Relaxed point defects in Ca2AuN (Cmcm)

Each is one defect in a periodic cell, named by the atoms that it adds and removes. Nearby atoms may have rearranged, and its site needn't be the most stable one. Unless it was free, the lattice is the bulk crystal's, which may come from another functional.

One Ca vacancy (Au18Ca35N18), relaxed in r2SCAN:
71
Lattice="-5.2994 -9.0592 0 0 -18.1184 0 0 0 14.7467" pbc="T T T"
N -3.304 -23.428 1.229
Au -1.424 -18.618 1.229
Ca -3.492 -16.102 1.229
N -1.995 -14.368 1.229
Ca 0 -13.157 1.229
Ca -3.618 -12.809 1.229
Au 0 -9.749 1.229
Au -3.875 -9.559 1.229
Ca -1.807 -7.043 1.229
N 0 -5.484 1.229
Ca -1.682 -3.749 1.229
Ca -3.502 -23.254 3.621
Ca -3.554 -20.028 3.626
Ca -1.798 -14.195 3.621
Ca -1.746 -10.969 3.626
Au -2.076 -17.39 3.699
N 0 -12.58 3.688
N -3.553 -12.48 3.744
Au -3.223 -8.331 3.699
Au 0 -8.293 3.672
Ca 0 -5.08 3.679
N -1.746 -3.42 3.744
Ca 0 -1.8 3.774
N -3.535 -23.698 6.138
Ca 0 -16.243 6.062
N -1.764 -14.638 6.138
Ca -3.515 -12.975 6.142
Ca 0 -12.999 6.11
Au 0 -9.795 6.141
Ca -1.784 -3.916 6.142
Au -1.874 -18.835 6.157
Ca -3.545 -16.21 6.169
Au -3.425 -9.776 6.157
Ca -1.755 -7.15 6.169
N 0 -5.546 6.156
Ca -3.56 -23.267 8.602
Ca -3.536 -20.01 8.602
Au -1.549 -17.385 8.602
Ca -1.739 -14.208 8.602
N -3.523 -12.561 8.602
N 0 -12.556 8.602
Ca -1.764 -10.951 8.602
Au -3.751 -8.326 8.602
Au 0 -8.33 8.602
Ca 0 -5.126 8.602
N -1.776 -3.501 8.602
Ca 0 -1.914 8.602
Au -1.874 -18.835 11.047
Ca -3.545 -16.21 11.035
Au -3.425 -9.776 11.047
Ca -1.755 -7.15 11.035
N 0 -5.546 11.049
N -3.535 -23.698 11.067
Ca 0 -16.243 11.143
N -1.764 -14.638 11.067
Ca -3.515 -12.975 11.062
Ca 0 -12.999 11.095
Au 0 -9.795 11.064
Ca -1.784 -3.916 11.062
Ca 0 -1.8 13.43
Au -2.076 -17.39 13.506
N 0 -12.58 13.517
N -3.553 -12.48 13.461
Au -3.223 -8.331 13.506
Au 0 -8.293 13.532
Ca 0 -5.08 13.525
N -1.746 -3.42 13.461
Ca -3.502 -23.254 13.584
Ca -3.554 -20.028 13.579
Ca -1.798 -14.195 13.584
Ca -1.746 -10.969 13.579

One N vacancy (Au18Ca36N17, net moment 1.8 μB), relaxed in r2SCAN:
71
Lattice="-5.2994 -9.0592 0 0 -18.1184 0 0 0 14.7467" pbc="T T T"
N -3.475 -23.692 1.229
Au -1.561 -18.912 1.229
Ca -3.32 -16.455 1.229
Ca 0 -16.212 1.229
N -1.825 -14.633 1.229
Ca 0 -12.977 1.229
Ca -3.405 -12.872 1.229
Au -3.738 -9.853 1.229
Au 0 -9.84 1.229
Ca -1.98 -7.396 1.229
Ca -1.895 -3.813 1.229
N -3.547 -12.611 3.646
Au 0 -8.185 3.582
N -1.753 -3.551 3.646
Ca -3.53 -23.287 3.704
Ca -3.534 -19.992 3.677
Au -1.655 -17.395 3.702
Ca -1.769 -14.228 3.704
N 0 -12.572 3.667
Ca -1.765 -10.933 3.677
Au -3.644 -8.336 3.702
Ca 0 -1.924 3.72
Ca 0 -5.14 3.844
Au -1.832 -18.87 6.146
Ca 0 -12.96 6.139
Au -3.467 -9.811 6.146
Au 0 -9.743 6.054
N -3.534 -23.662 6.151
Ca -3.526 -16.218 6.152
Ca 0 -16.229 6.177
N -1.765 -14.603 6.151
Ca -3.506 -12.95 6.174
Ca -1.774 -7.159 6.152
N 0 -5.522 6.161
Ca -1.793 -3.891 6.174
Ca -3.541 -23.252 8.602
Ca -3.537 -19.99 8.602
Au -1.789 -17.366 8.602
Ca -1.758 -14.193 8.602
N -3.528 -12.549 8.602
N 0 -12.533 8.602
Ca -1.763 -10.931 8.602
Au -3.51 -8.306 8.602
Au 0 -8.321 8.602
Ca 0 -5.127 8.602
N -1.771 -3.49 8.602
Ca 0 -1.867 8.602
Ca 0 -16.229 11.028
Ca -3.506 -12.95 11.03
N 0 -5.522 11.043
Ca -1.793 -3.891 11.03
N -3.534 -23.662 11.053
Au -1.832 -18.87 11.058
Ca -3.526 -16.218 11.053
N -1.765 -14.603 11.053
Ca 0 -12.96 11.065
Au -3.467 -9.811 11.058
Ca -1.774 -7.159 11.053
Au 0 -9.743 11.15
Ca 0 -5.14 13.36
Ca -3.53 -23.287 13.5
Ca -3.534 -19.992 13.528
Au -1.655 -17.395 13.503
Ca -1.769 -14.228 13.5
N 0 -12.572 13.538
Ca -1.765 -10.933 13.528
Au -3.644 -8.336 13.503
Ca 0 -1.924 13.484
N -3.547 -12.611 13.558
Au 0 -8.185 13.622
N -1.753 -3.551 13.558
